Relaxed surfaces of Sr2InRuO6 (P21/c)

Miller indices refer to the conventional cell with roughly a = 5.7 Å, b = 5.7 Å, c = 9.8 Å, beta = 125.2°. A slab's termination, or an adsorbate's site, needn't be the most stable one. Unless it was free, the lattice is the bulk crystal's, which may come from another functional.

A (001) slab (8 In, 48 O, 8 Ru and 16 Sr atoms), relaxed in r2SCAN with the first 30 atoms held:
80
Lattice="8.0526 0 0 -0.0165 8.0526 0 0 0 29.8558" pbc="T T F"
Ru 0.03 0.031 12.013
In 4.057 0.031 12.013
In 0.022 4.057 12.013
Ru 4.049 4.057 12.013
O 6.167 0.311 12.307
O 3.788 2.138 12.296
O 2.133 4.337 12.307
O 7.806 6.164 12.296
O 0.363 0.256 13.926
O 4.381 4.282 13.926
Sr 5.922 2.148 14.02
Sr 1.945 2.197 14.024
Sr 1.888 6.175 14.02
Sr 5.963 6.223 14.024
O 7.86 3.734 14.118
O 3.826 7.76 14.118
O 5.985 0.305 15.748
O 3.783 1.956 15.737
O 1.951 4.332 15.748
O 7.801 5.982 15.737
In 0.041 0.041 16.031
Ru 4.067 0.041 16.031
Ru 0.032 4.067 16.031
In 4.059 4.067 16.031
O 0.316 2.152 16.325
O 6.167 3.802 16.315
O 4.334 6.178 16.325
O 2.132 7.829 16.315
O 4.292 0.374 17.945
O 0.257 4.4 17.945
O 5.999 0.099 7.79
O 3.935 1.909 7.76
O 1.964 4.126 7.79
O 7.953 5.935 7.76
In 4.095 4.017 7.991
In 0.061 8.043 7.991
Ru 4.138 0.056 8.095
Ru 0.104 4.082 8.095
O 0.141 2.115 8.263
O 6.187 3.936 8.277
O 4.159 6.141 8.263
O 2.153 7.962 8.277
O 4.323 0.327 9.925
Sr 2.098 1.942 9.893
Sr 6.222 1.987 9.914
O 0.289 4.354 9.925
Sr 2.187 6.013 9.914
Sr 6.116 5.968 9.893
O 3.742 3.82 10.099
O 7.76 7.846 10.099
O 0.291 1.954 11.704
O 5.971 3.78 11.707
O 4.309 5.981 11.704
O 1.937 7.807 11.707
Sr 2.17 1.922 18.01
Sr 6.237 1.955 18.018
Sr 6.188 5.948 18.01
Sr 2.202 5.981 18.018
O 3.755 3.87 18.125
O 7.773 7.896 18.125
O 0.377 1.969 19.804
O 5.982 3.743 19.8
O 4.395 5.996 19.804
O 1.947 7.769 19.8
Ru 0.044 0.055 20.068
In 4.078 0.076 20.084
In 0.044 4.102 20.084
Ru 4.062 4.082 20.068
O 6.194 0.403 20.297
O 3.738 2.172 20.296
O 2.16 4.429 20.297
O 7.756 6.198 20.296
Sr 1.857 2.176 21.874
Sr 6.038 2.273 21.874
Sr 5.876 6.203 21.874
Sr 2.003 6.299 21.874
O 0.31 0.208 21.978
O 4.328 4.234 21.978
O 7.971 3.781 22.164
O 3.937 7.807 22.164

A (11-1) slab (8 In, 48 O, 8 Ru and 16 Sr atoms), relaxed in r2SCAN with the first 32 atoms held:
80
Lattice="8.0375 0 0 -0.0203 8.0526 0 0 0 29.9686" pbc="T T F"
Ru 0.01 0.008 12.054
In 4.029 0.008 12.054
In 0 4.035 12.054
Ru 4.019 4.035 12.054
O 0.3 1.925 12.334
O 3.741 2.116 12.32
O 1.904 7.733 12.275
O 5.933 3.815 12.383
Sr 6.026 5.952 13.919
Sr 6.041 1.877 13.968
O 3.729 4.318 13.971
O 7.75 7.799 13.974
Sr 2.017 2.174 14.167
O 0.288 4.304 14.161
Sr 2.012 6.152 14.216
O 4.309 7.786 14.165
O 2.125 0.237 15.753
O 4.317 1.935 15.815
O 7.758 2.126 15.801
O 6.133 4.371 15.86
In 0.02 0.017 16.081
Ru 4.039 0.017 16.081
Ru 0.01 4.043 16.081
In 4.029 4.043 16.081
O 1.925 3.715 16.301
O 3.741 6.15 16.346
O 0.3 5.96 16.36
O 5.933 7.849 16.409
Sr 6.046 1.934 17.945
O 3.749 0.3 17.997
O 7.77 3.781 18
Sr 6.041 5.912 17.994
O 2.112 0.061 7.724
O 6.103 4.21 7.847
O 4.158 1.913 7.861
O 7.903 2.13 7.851
In 0.005 0.012 8.029
In 3.975 4.027 8.032
Ru 3.946 0.04 8.126
Ru 7.973 4.005 8.149
O 1.885 3.958 8.325
O 0.077 5.955 8.303
O 3.9 6.135 8.3
O 5.904 7.956 8.296
Sr 6.004 1.934 9.816
Sr 5.989 5.966 9.855
O 3.688 0.257 9.957
O 7.728 3.762 9.975
Sr 1.97 6.143 10.002
O 0.301 0.267 10.133
Sr 1.995 2.15 10.093
O 4.295 3.749 10.143
O 2.095 4.252 11.7
O 6.125 0.35 11.803
O 4.298 5.955 11.786
O 7.721 6.144 11.765
O 0.308 0.23 18.172
Sr 2.018 2.116 18.204
O 4.318 3.794 18.187
Sr 2.017 6.196 18.151
O 2.121 4.328 19.845
O 6.158 0.355 19.876
O 4.354 5.953 19.9
O 7.706 6.142 19.904
Ru 0.029 0.004 20.119
In 4.034 0.011 20.141
Ru 4.041 4.037 20.131
In -0.006 4.031 20.151
O 0.347 1.921 20.312
O 3.707 2.126 20.309
O 1.917 7.704 20.29
O 5.94 3.755 20.441
Sr 6.05 1.767 21.902
Sr 5.998 6.035 21.862
Sr 2.017 2.246 22.029
O 3.789 4.226 22.049
Sr 1.987 5.969 21.973
O 7.817 7.913 22.034
O 0.331 4.152 22.239
O 4.336 7.945 22.219

A (11-2) slab (12 In, 72 O, 12 Ru and 24 Sr atoms), relaxed in r2SCAN with the first 46 atoms held:
120
Lattice="8.0526 0 0 0.0241 17.9974 0 0 0 26.1472" pbc="T T F"
Sr 2.114 2.633 11.296
Sr 6.189 2.66 11.255
Sr 6.152 11.632 11.296
Sr 2.175 11.658 11.255
O 7.84 7.14 11.501
O 3.826 16.139 11.501
O 1.93 8.865 11.7
O 5.969 17.863 11.7
O 0.271 4.204 12.021
O 4.309 13.203 12.021
In 0 0 12.064
Ru 4.026 0 12.064
O 3.767 4.795 12.107
Ru 0.012 8.999 12.064
In 4.038 8.999 12.064
O 7.806 13.794 12.107
O 2.108 0.134 12.428
O 6.146 9.133 12.428
O 4.251 1.859 12.627
O 0.237 10.857 12.627
Sr 1.924 6.365 12.831
Sr 5.963 15.364 12.831
Sr 5.902 6.339 12.873
Sr 1.888 15.338 12.873
O 7.73 1.784 13.203
O 3.716 10.783 13.203
O 6.147 3.983 13.744
O 2.133 12.981 13.744
O 3.763 7.787 13.817
O 7.801 16.786 13.817
Ru 0.01 3.594 13.862
In 4.036 3.594 13.862
O 0.296 8.4 13.907
In 0.022 12.593 13.862
Ru 4.049 12.593 13.862
O 4.334 17.399 13.907
O 1.926 3.206 13.98
O 5.964 12.204 13.98
O 0.343 5.404 14.521
O 4.381 14.403 14.521
Sr 2.171 0.849 14.851
Sr 6.149 0.823 14.892
Sr 2.134 9.822 14.892
Sr 6.209 9.848 14.851
O 3.822 5.33 15.097
O 7.86 14.328 15.097
O 0.13 3.238 7.699
O 4.169 12.237 7.7
O 7.693 0.021 7.76
O 3.679 9.02 7.76
Sr 6.142 4.593 7.859
Sr 2.128 13.592 7.858
O 2.008 1.235 8.08
O 6.047 10.233 8.08
Ru 0.005 1.634 8.397
Ru 4.043 10.633 8.397
O 4.298 6.068 8.504
O 7.71 6.442 8.488
O 0.284 15.066 8.504
O 3.696 15.441 8.488
In 3.876 1.868 8.588
In 7.915 10.866 8.588
O 5.949 2.042 8.657
O 1.935 11.041 8.657
Sr 5.914 8.004 9.128
Sr 1.899 17.002 9.128
Sr 1.89 7.976 9.224
Sr 5.928 16.975 9.224
O 3.682 3.594 9.665
O 7.721 12.592 9.665
O 3.772 0.495 10.187
Ru 4.001 5.412 10.224
O 7.81 9.493 10.187
Ru 8.04 14.411 10.224
O 0.19 1.415 10.286
O 5.985 4.936 10.35
In 0.011 5.484 10.264
O 2.098 5.801 10.274
O 4.228 10.414 10.286
O 1.971 13.935 10.35
In 4.049 14.483 10.264
O 6.136 14.8 10.274
O 4.359 7.258 10.897
O 0.345 16.257 10.897
O 5.959 7.009 15.326
O 1.945 16.008 15.326
Ru 4.009 7.183 15.687
In 8.016 7.165 15.706
In 4.001 16.164 15.706
Ru 8.047 16.182 15.687
O 4.501 2.613 15.813
O 7.757 3.06 15.758
O 2.084 7.455 15.846
O 0.487 11.612 15.814
O 3.743 12.059 15.758
O 6.122 16.454 15.846
O 0.245 0.056 16.113
O 4.284 9.055 16.113
Sr 1.9 4.569 16.406
Sr 5.938 13.567 16.406
Sr 6.013 4.788 16.528
Sr 1.999 13.787 16.528
O 7.88 8.993 17.039
O 3.865 17.992 17.04
O 2.111 2.197 17.132
O 6.149 11.195 17.132
In 0.101 1.693 17.331
In 4.14 10.692 17.331
O 0.166 5.985 17.415
O 3.971 6.518 17.446
O 4.204 14.984 17.415
O 8.01 15.516 17.446
Ru 4.103 1.777 17.453
Ru 0.089 10.775 17.453
O 6.168 1.214 17.688
O 2.154 10.212 17.688
Sr 1.844 7.751 18.175
Sr 5.882 16.749 18.175
O 4.137 2.659 18.914
O 0.12 11.654 18.916

A (012) slab (16 In, 96 O, 16 Ru and 32 Sr atoms), relaxed in r2SCAN with the first 60 atoms held:
160
Lattice="11.3765 0 0 0.0287 13.9483 0 0 0 28.2869" pbc="T T F"
Ru 2.873 6.961 11.721
Ru 8.561 6.961 11.721
In 2.887 13.935 11.721
In 8.575 13.935 11.721
Sr 2.846 10.303 11.82
Sr 8.534 10.303 11.82
O 5.337 10.565 11.755
O 11.025 10.565 11.755
O 4.415 5.841 12.164
O 10.103 5.841 12.164
O 1.585 12.399 12.457
O 7.274 12.399 12.457
O 4.576 13.045 12.708
O 10.264 13.045 12.708
O 1.718 5.86 12.856
O 7.406 5.86 12.856
O 3.267 8.125 13.24
O 8.956 8.125 13.24
Sr 5.675 1.286 13.26
Sr 11.364 1.286 13.26
In 0.029 4.631 13.363
In 5.717 4.631 13.363
Ru 0.043 11.606 13.363
Ru 5.731 11.606 13.363
O 2.478 1.138 13.485
O 8.167 1.138 13.485
Sr 0.07 7.976 13.466
Sr 5.759 7.976 13.466
O 4.028 3.403 13.869
O 9.716 3.403 13.869
O 1.198 10.166 14.018
O 6.887 10.166 14.018
O 4.189 10.812 14.269
O 9.877 10.812 14.269
O 1.33 3.422 14.562
O 7.019 3.422 14.562
Sr 2.929 12.908 14.906
Sr 8.617 12.908 14.906
Ru 2.873 2.302 15.005
Ru 8.561 2.302 15.005
O 5.337 5.907 15.04
O 11.025 5.907 15.04
In 2.887 9.276 15.005
In 8.575 9.276 15.005
O 0.438 12.646 14.97
O 6.126 12.646 14.97
Sr 2.846 5.644 15.104
Sr 8.534 5.644 15.104
O 4.415 1.182 15.448
O 10.103 1.182 15.448
O 1.585 7.741 15.741
O 7.274 7.741 15.741
O 4.576 8.387 15.992
O 10.264 8.387 15.992
O 1.718 1.202 16.141
O 7.406 1.202 16.141
O 3.267 3.467 16.525
O 8.956 3.467 16.525
Sr 5.704 10.576 16.544
Sr 11.392 10.576 16.544
O 2.531 12.712 7.288
O 8.219 12.712 7.288
O 3.856 5.957 7.587
O 9.544 5.957 7.587
Sr 2.938 7.981 8.29
Sr 8.626 7.981 8.29
In 2.845 4.567 8.469
In 8.534 4.567 8.469
O 0.558 7.96 8.539
O 6.246 7.96 8.539
Ru 2.884 11.564 8.531
Ru 8.573 11.564 8.531
Sr 2.911 1.027 8.602
O 5.377 1.043 8.633
Sr 8.599 1.027 8.602
O 11.066 1.043 8.633
O 4.215 10.362 8.588
O 9.903 10.362 8.588
O 1.61 3.071 9.018
O 7.299 3.071 9.018
O 4.474 3.607 9.437
O 10.162 3.607 9.437
O 1.518 10.91 9.635
O 7.207 10.91 9.635
Sr 5.576 5.975 9.858
Sr 11.265 5.975 9.858
O 3.324 12.772 9.938
O 9.012 12.772 9.938
Ru 0.021 2.271 9.995
Ru 5.71 2.271 9.995
In 0.076 9.259 10.004
In 5.765 9.259 10.004
O 2.419 5.793 10.199
O 8.108 5.793 10.199
Sr 0.058 12.823 10.302
Sr 5.746 12.823 10.302
O 4.006 8.088 10.549
O 9.694 8.088 10.549
O 1.329 0.912 10.677
O 7.017 0.912 10.677
O 4.252 1.431 11.022
O 9.941 1.431 11.022
O 1.385 8.164 11.348
O 7.073 8.164 11.348
Sr 2.892 3.595 11.64
Sr 8.58 3.595 11.64
O 0.416 3.351 11.662
O 6.104 3.351 11.662
Sr 0.046 3.408 16.624
Sr 5.735 3.408 16.624
Ru 0.082 6.955 16.643
Ru 5.771 6.955 16.643
In 0.06 13.926 16.595
In 5.748 13.926 16.595
O 2.53 10.42 16.855
O 8.218 10.42 16.855
O 4.027 12.759 17.135
O 9.716 12.759 17.135
O 1.225 5.477 17.18
O 6.913 5.477 17.18
O 4.298 6.078 17.615
O 9.986 6.078 17.615
O 1.311 12.769 17.832
O 6.999 12.769 17.832
Sr 2.877 0.961 18.228
Sr 8.565 0.961 18.228
O 0.521 8.049 18.2
O 6.209 8.049 18.2
O 5.314 1.203 18.376
O 11.003 1.203 18.376
In 2.812 4.691 18.411
In 8.501 4.691 18.411
Ru 2.893 11.676 18.365
Ru 8.581 11.676 18.365
Sr 3.045 8.128 18.463
Sr 8.733 8.128 18.463
O 1.519 2.94 18.827
O 7.207 2.94 18.827
O 4.507 10.702 18.823
O 10.196 10.702 18.823
O 4.504 3.665 19.605
O 10.192 3.665 19.605
O 1.676 10.697 19.626
O 7.364 10.697 19.626
O 3.227 12.958 19.708
O 8.915 12.958 19.708
Ru 0.056 2.363 19.829
Ru 5.744 2.363 19.829
O 2.36 6.061 19.814
O 8.049 6.061 19.814
In 0.145 9.395 19.83
In 5.833 9.395 19.83
Sr 5.641 6.068 19.884
Sr 11.329 6.068 19.884
Sr 5.701 12.789 19.871
Sr 11.389 12.789 19.871
O 4.633 8.088 20.611
O 10.321 8.088 20.611
O 0.258 1.223 21.106
O 5.947 1.223 21.106

A (101) slab (16 In, 96 O, 16 Ru and 32 Sr atoms), relaxed in r2SCAN:
160
Lattice="11.3998 0 0 0 13.9058 0 0 0 28.2278" pbc="T T F"
O 1.848 11.489 7.063
O 7.379 12.492 7.764
O 3.855 13.05 7.933
O 9.877 13.024 8.136
O 5.777 1.43 8.312
O 9.907 10.362 8.349
Sr 8.405 1.077 8.394
O 0.201 1.46 8.385
In 2.94 4.597 8.416
In 8.622 4.594 8.362
Sr 3.16 8.188 8.423
Ru 2.866 11.573 8.429
Sr 2.753 1.198 8.495
Sr 8.642 8.172 8.461
O 11.062 7.63 8.556
O 5.576 7.707 8.567
O 4.342 10.519 8.63
Ru 8.705 11.693 8.633
O 1.84 10.029 9.257
O 7.489 10.206 9.253
O 10.209 3.741 9.431
O 7.296 3.375 9.483
O 4.503 3.702 9.475
O 1.573 3.49 9.554
Sr 5.647 12.8 9.633
O 2.738 6.207 9.747
O 8.381 6.131 9.817
In 0.003 9.211 9.798
Ru 5.732 2.268 9.926
In 5.74 9.252 9.913
Ru 0 2.336 9.959
O 2.414 12.508 9.992
Sr 0.145 5.829 10.08
Sr 5.843 5.83 10.093
Sr 11.313 12.938 10.127
O 8.716 12.299 10.349
O 9.834 1.211 10.442
O 4.167 1.15 10.458
O 6.955 0.827 10.579
O 1.232 1.051 10.793
O 3.989 8.364 10.983
O 9.666 8.36 10.974
O 1.259 8.015 11.234
O 6.968 8.04 11.267
O 11.332 10.746 11.42
O 5.671 10.856 11.389
Sr 8.68 3.503 11.644
Sr 2.589 10.369 11.648
In 2.868 0.018 11.679
In 8.543 0.052 11.743
Sr 2.978 3.455 11.691
Ru 2.814 6.962 11.656
Ru 8.524 6.956 11.663
O 5.727 3.06 11.809
O 11.302 3.139 11.828
Sr 8.302 10.308 11.754
O 4.363 5.811 12.078
O 10.066 5.835 12.088
O 1.666 5.516 12.305
O 7.36 5.532 12.345
O 4.474 12.985 12.624
O 10.243 13.043 12.624
O 1.541 12.645 12.739
O 7.225 12.693 12.866
O 2.764 1.49 13.23
O 8.483 1.561 13.204
Sr 11.189 8.143 13.241
Ru 5.652 11.552 13.214
Ru 11.377 11.559 13.22
Sr 5.842 1.104 13.31
Sr 0.154 1.187 13.342
In 5.675 4.586 13.264
In 11.368 4.623 13.3
Sr 5.472 8.1 13.273
O 2.889 7.727 13.43
O 8.625 7.74 13.445
O 4.132 10.419 13.645
O 9.837 10.491 13.751
O 1.16 10.148 13.877
O 6.838 10.132 13.873
O 3.989 3.725 14.315
O 9.704 3.739 14.376
O 1.283 3.428 14.537
O 6.981 3.409 14.53
O 5.741 6.111 14.791
O 0.055 6.174 14.774
In 2.831 9.286 14.937
In 8.513 9.252 14.95
Sr 8.738 12.696 14.913
Sr 2.956 12.763 14.889
Ru 2.818 2.311 15.012
Ru 8.511 2.325 15.012
Sr 8.324 5.749 14.976
Sr 2.631 5.758 14.958
O 5.557 12.307 15.032
O 0.013 12.382 14.996
O 4.389 1.195 15.394
O 10.086 1.212 15.447
O 7.391 0.825 15.602
O 1.641 0.903 15.65
O 4.51 8.339 15.879
O 10.215 8.366 15.926
O 7.217 8.017 16.131
O 1.517 8.07 16.14
O 8.418 10.733 16.416
O 2.878 10.809 16.407
Sr 5.437 3.568 16.481
Sr 0.15 10.412 16.537
In 5.698 13.809 16.493
In 0.013 13.863 16.545
Sr 11.146 3.497 16.568
Ru 5.667 6.91 16.564
Ru 11.366 6.916 16.562
Sr 5.822 10.374 16.582
O 2.827 3.059 16.82
O 8.501 3.098 16.826
O 4.107 5.847 16.978
O 9.813 5.859 16.979
O 1.137 5.51 17.224
O 6.811 5.505 17.256
O 9.774 12.817 17.4
O 4.106 13.045 17.668
O 1.317 12.721 17.757
O 6.981 12.665 17.808
O 5.852 1.577 17.885
Sr 8.459 0.924 18.133
Sr 8.69 8.046 18.144
Sr 2.994 8.053 18.126
O 10.967 1.368 18.22
In 2.883 4.636 18.329
Ru 8.558 11.543 18.277
Ru 2.878 11.604 18.293
In 8.556 4.653 18.412
O 5.558 7.749 18.412
Sr 2.795 1.089 18.541
O 11.293 7.675 18.464
O 1.649 10.167 18.745
O 10.131 10.39 18.668
O 4.442 10.496 18.743
O 7.373 10.139 18.832
O 4.639 3.686 18.979
O 10.392 3.841 18.962
Ru 5.839 2.185 19.601
O 1.491 3.367 19.592
O 2.694 6.188 19.66
O 8.239 6.233 19.663
Sr 11.348 12.667 19.742
Ru 0.022 2.3 19.785
Sr 0.286 5.693 19.8
Sr 5.818 5.704 19.766
In 0.09 9.272 19.804
O 8.798 12.445 19.833
Sr 5.519 12.801 19.841
O 7.054 3.504 19.889
In 5.768 9.285 19.864
O 2.896 12.423 19.919
O 6.996 0.841 20.099
O 1.026 0.829 20.267
O 4.498 1.399 20.458
O 10.399 2.365 21.149
